Relaxed crystal structures

Hf5TaTe2S (Amm2), relaxed in PBE:
{"group": "Amm2", "cell": {"a": 3.488, "b": 13.321, "c": 7.836}, "sites": [["Ta", "2a", 0, 0, 0.24], ["Hf", "4d", 0, 0.121, 0.8687], ["Hf", "2b", 0.5, 0, 0.5777], ["Hf", "4e", 0.5, 0.3192, 0.7035], ["Te", "4d", 0, 0.3286, 0.0015], ["S", "2b", 0.5, 0, 0.0029]]}

Hf2Ta2TeSe (Pmma), relaxed in PBE:
{"group": "Pmma", "cell": {"a": 5.023, "b": 5.013, "c": 11.359}, "sites": [["Hf", "2e", 0.25, 0, 0.2141], ["Hf", "2f", 0.25, 0.5, 0.7877], ["Ta", "2e", 0.25, 0, 0.9328], ["Ta", "2f", 0.25, 0.5, 0.0612], ["Te", "2e", 0.25, 0, 0.6523], ["Se", "2f", 0.25, 0.5, 0.3075]]}

Hf2TaWTe2 (P4mm), relaxed in PBE:
{"group": "P4mm", "cell": {"a": 3.558, "c": 11.126}, "sites": [["Te", "1a", 0, 0, 0], ["Hf", "1b", 0.5, 0.5, 0.1303], ["Ta", "1a", 0, 0, 0.2782], ["W", "1b", 0.5, 0.5, 0.4091], ["Hf", "1a", 0, 0, 0.5503], ["Te", "1b", 0.5, 0.5, 0.6843]]}
